Relaxed surfaces of Zr3B4Sn2 (P-3m1)

Miller indices refer to the conventional cell with roughly a = 3.2 Å, c = 14.6 Å. A slab's termination, or an adsorbate's site, needn't be the most stable one. Unless it was free, the lattice is the bulk crystal's, which may come from another functional.

A (0001) slab (4 B, 2 Sn and 3 Zr atoms), relaxed in r2SCAN:
9
Lattice="3.2234 0 0 -1.6117 2.7915 0 0 0 26.8675" pbc="T T F"
Sn 1.612 0.931 7.362
Zr 0 0 9.985
B 1.612 0.931 11.673
B 0 1.861 11.662
Zr 0 0 13.434
B 1.612 0.931 15.205
B 0 1.861 15.194
Zr 0 0 16.882
Sn 0 1.861 19.506
